Relaxed structures: Fm-3m Pt(111) on P-3m1 HfTe2(0001)

19 cells of Pt(111) on 9 of HfTe2(0001), with [5-3-2] along [11-20]; the film is strained by −2.0% and −2.0% in the plane and +2.8% along its normal. The learned potential PET-MAD placed the film on the substrate, for up to three pairs of terminations. DFT then relaxed up to 6 Å on each side of the interface, with the rest of the substrate held and the rest of the film rigid, and the same atoms of each slab alone.

The interface (Hf18Pt114Te36), relaxed in r2SCAN+rVV10:
168
Lattice="11.8922 0 0 -5.9461 10.2989 0 0 0 38.4" pbc="T T F"
Te 1.979 1.141 6.955
Te 5.943 1.141 6.955
Te 9.907 1.141 6.955
Te -0.003 4.574 6.955
Te 3.961 4.574 6.955
Te 7.925 4.574 6.955
Te -1.985 8.008 6.955
Te 1.979 8.008 6.955
Te 5.943 8.008 6.955
Hf 1.978 3.424 8.709
Hf 5.942 3.424 8.709
Hf 9.906 3.424 8.709
Hf -0.004 6.857 8.709
Hf 3.96 6.857 8.709
Hf 7.924 6.857 8.709
Hf -1.986 10.29 8.709
Hf 1.978 10.29 8.709
Hf 5.942 10.29 8.709
Te -0.004 2.288 10.457
Te 3.96 2.288 10.457
Te 7.925 2.288 10.457
Te -1.986 5.721 10.457
Te 1.978 5.721 10.457
Te 5.942 5.721 10.457
Te -3.968 9.154 10.457
Te -0.004 9.154 10.457
Te 3.96 9.154 10.457
Te 5.949 1.127 13.743
Te 1.988 1.178 13.748
Te 3.962 4.576 13.682
Te -2.021 8.021 13.74
Te 1.965 8.011 13.687
Te 5.942 8.027 13.685
Te 9.916 1.139 13.779
Te -0.008 4.599 13.773
Te 7.906 4.576 13.768
Hf 5.893 3.43 15.448
Hf 3.959 6.868 15.391
Hf 3.953 0.01 15.459
Hf 9.895 3.441 15.48
Hf 2.027 3.476 15.466
Hf -0.009 6.919 15.45
Hf 7.866 6.905 15.462
Hf 1.963 10.242 15.461
Hf -5.918 10.277 15.457
Te 0.033 2.303 17.172
Te 7.893 2.251 17.175
Te 5.882 5.702 17.224
Te -2.024 5.765 17.178
Te 1.974 5.8 17.213
Te 4.002 9.124 17.208
Te 3.935 2.281 17.279
Te -3.944 9.152 17.275
Te -0.021 9.188 17.283
Pt 7.667 1.85 19.744
Pt 0.43 2.369 19.747
Pt 5.14 2.909 19.74
Pt 4.865 5.633 19.719
Pt -2.352 6.145 19.744
Pt 2.321 6.678 19.718
Pt -0.172 7.799 19.747
Pt 4.501 8.358 19.716
Pt -2.696 8.881 19.747
Pt 5.468 0.183 19.751
Pt 10.157 0.744 19.85
Pt 2.971 1.303 19.757
Pt 2.631 3.998 19.826
Pt 7.339 4.541 19.834
Pt 7.03 7.241 19.826
Pt 2.027 9.43 19.838
Pt -5.172 9.957 19.755
Pt 9.843 3.456 19.883
Pt 0.143 5.08 19.856
Pt 7.029 0.379 22.125
Pt -0.158 0.906 22.126
Pt 4.528 1.446 22.118
Pt 2.015 2.546 22.119
Pt 6.696 3.082 22.111
Pt 4.218 4.174 22.117
Pt -0.795 6.359 22.126
Pt 3.9 6.88 22.054
Pt -3.298 7.418 22.115
Pt 1.396 7.951 22.12
Pt 6.077 8.51 22.117
Pt -1.124 9.052 22.113
Pt -3.608 10.143 22.126
Pt 9.209 2 22.179
Pt -0.48 3.623 22.177
Pt 8.902 4.72 22.171
Pt 1.713 5.252 22.17
Pt 6.398 5.802 22.168
Pt 3.581 9.585 22.17
Pt 3.888 0.042 24.45
Pt 1.385 1.128 24.44
Pt 6.078 1.666 24.435
Pt 3.579 2.749 24.437
Pt 5.764 4.376 24.448
Pt 3.272 5.465 24.438
Pt 5.445 7.092 24.439
Pt -1.749 7.633 24.436
Pt 2.951 8.16 24.439
Pt -4.248 8.717 24.438
Pt 0.443 9.252 24.437
Pt 8.576 0.58 24.466
Pt -1.115 2.205 24.461
Pt 8.261 3.292 24.456
Pt 1.078 3.833 24.464
Pt -1.43 4.928 24.458
Pt 7.955 6.012 24.463
Pt 0.759 6.55 24.452
Pt 5.141 9.795 24.451
Pt 5.447 0.252 26.752
Pt 10.141 0.794 26.752
Pt 2.943 1.336 26.752
Pt 7.638 1.878 26.752
Pt 0.44 2.42 26.752
Pt 5.134 2.962 26.752
Pt 9.828 3.504 26.752
Pt 2.63 4.046 26.752
Pt 7.325 4.588 26.752
Pt 0.127 5.13 26.752
Pt 4.821 5.672 26.752
Pt -2.377 6.214 26.752
Pt 2.317 6.756 26.752
Pt 7.012 7.298 26.752
Pt -0.186 7.84 26.752
Pt 4.508 8.382 26.752
Pt -2.69 8.924 26.752
Pt 2.004 9.466 26.752
Pt -5.193 10.008 26.752
Pt 7.011 0.429 29.069
Pt -0.187 0.971 29.069
Pt 4.508 1.513 29.069
Pt 9.202 2.055 29.069
Pt 2.004 2.597 29.069
Pt 6.698 3.139 29.069
Pt -0.5 3.681 29.069
Pt 4.195 4.223 29.069
Pt 8.889 4.766 29.069
Pt 1.691 5.308 29.069
Pt 6.385 5.85 29.069
Pt -0.813 6.392 29.069
Pt 3.882 6.934 29.069
Pt -3.316 7.476 29.069
Pt 1.378 8.018 29.069
Pt 6.073 8.56 29.069
Pt -1.125 9.102 29.069
Pt 3.569 9.644 29.069
Pt -3.629 10.186 29.069
Pt 3.88 0.069 31.428
Pt 8.574 0.611 31.428
Pt 1.376 1.153 31.428
Pt 6.07 1.695 31.428
Pt -1.128 2.237 31.428
Pt 3.567 2.78 31.428
Pt 8.261 3.321 31.428
Pt 1.063 3.864 31.428
Pt 5.757 4.406 31.428
Pt -1.441 4.948 31.428
Pt 3.254 5.49 31.428
Pt 7.948 6.032 31.428
Pt 0.75 6.574 31.428
Pt 5.444 7.116 31.428
Pt -1.754 7.658 31.428
Pt 2.941 8.2 31.428
Pt -4.257 8.742 31.428
Pt 0.437 9.284 31.428
Pt 5.132 9.826 31.428

The strained slab of Fm-3m Pt(111) alone (Pt114), relaxed in r2SCAN+rVV10:
114
Lattice="11.8922 0 0 -5.9461 10.2989 0 0 0 25.6" pbc="T T F"
Pt 5.397 0.164 7.009
Pt 10.091 0.706 7.01
Pt 2.893 1.248 7.009
Pt 7.587 1.79 7.01
Pt 0.389 2.332 7.009
Pt 5.084 2.874 7.01
Pt 9.778 3.417 7.01
Pt 2.58 3.959 7.009
Pt 7.274 4.501 7.009
Pt 0.077 5.043 7.009
Pt 4.771 5.585 7.01
Pt -2.427 6.127 7.01
Pt 2.267 6.669 7.01
Pt 6.962 7.211 7.01
Pt -0.236 7.753 7.008
Pt 4.458 8.295 7.01
Pt -2.74 8.837 7.008
Pt 1.954 9.379 7.01
Pt -5.244 9.921 7.009
Pt 6.984 0.34 9.344
Pt -0.214 0.882 9.344
Pt 4.48 1.424 9.344
Pt 9.174 1.966 9.344
Pt 1.976 2.508 9.343
Pt 6.671 3.05 9.344
Pt -0.527 3.592 9.344
Pt 4.167 4.134 9.344
Pt 8.861 4.677 9.344
Pt 1.664 5.218 9.344
Pt 6.358 5.761 9.344
Pt -0.84 6.303 9.344
Pt 3.854 6.844 9.345
Pt -3.344 7.387 9.344
Pt 1.35 7.928 9.344
Pt 6.045 8.471 9.344
Pt -1.153 9.012 9.343
Pt 3.541 9.555 9.345
Pt -3.656 10.097 9.343
Pt 8.573 0.54 11.655
Pt 1.375 1.082 11.655
Pt 6.069 1.624 11.655
Pt -1.129 2.166 11.655
Pt 3.566 2.708 11.655
Pt 8.26 3.25 11.655
Pt 1.062 3.792 11.655
Pt 5.756 4.334 11.655
Pt -1.441 4.876 11.655
Pt 3.253 5.418 11.655
Pt 7.947 5.961 11.655
Pt 0.749 6.502 11.655
Pt 5.444 7.044 11.655
Pt -1.754 7.587 11.655
Pt 2.94 8.129 11.655
Pt -4.258 8.671 11.655
Pt 0.436 9.213 11.655
Pt 5.13 9.755 11.655
Pt -2.067 10.297 11.655
Pt 5.461 0.195 13.957
Pt 10.155 0.737 13.957
Pt 2.957 1.279 13.957
Pt 7.652 1.821 13.957
Pt 0.454 2.364 13.957
Pt 5.148 2.905 13.957
Pt 9.842 3.448 13.957
Pt 2.644 3.99 13.957
Pt 7.339 4.532 13.957
Pt 0.141 5.074 13.957
Pt 4.835 5.616 13.957
Pt -2.363 6.158 13.957
Pt 2.331 6.7 13.957
Pt 7.026 7.242 13.957
Pt -0.172 7.784 13.957
Pt 4.522 8.326 13.957
Pt -2.676 8.868 13.957
Pt 2.018 9.41 13.957
Pt -5.179 9.952 13.957
Pt 7.025 0.373 16.274
Pt -0.173 0.915 16.274
Pt 4.522 1.457 16.274
Pt 9.216 1.999 16.274
Pt 2.018 2.541 16.274
Pt 6.712 3.083 16.274
Pt -0.485 3.625 16.274
Pt 4.209 4.167 16.274
Pt 8.903 4.709 16.274
Pt 1.705 5.251 16.274
Pt 6.399 5.793 16.274
Pt -0.798 6.335 16.274
Pt 3.896 6.877 16.274
Pt -3.302 7.419 16.274
Pt 1.392 7.962 16.274
Pt 6.087 8.504 16.274
Pt -1.111 9.046 16.274
Pt 3.583 9.588 16.274
Pt -3.615 10.13 16.274
Pt 3.894 0.013 18.633
Pt 8.588 0.555 18.633
Pt 1.39 1.097 18.633
Pt 6.084 1.639 18.633
Pt -1.114 2.181 18.633
Pt 3.581 2.723 18.633
Pt 8.275 3.265 18.633
Pt 1.077 3.807 18.633
Pt 5.771 4.349 18.633
Pt -1.427 4.891 18.633
Pt 3.268 5.433 18.633
Pt 7.962 5.976 18.633
Pt 0.764 6.517 18.633
Pt 5.458 7.06 18.633
Pt -1.739 7.602 18.633
Pt 2.955 8.144 18.633
Pt -4.243 8.686 18.633
Pt 0.451 9.228 18.633
Pt 5.146 9.77 18.633
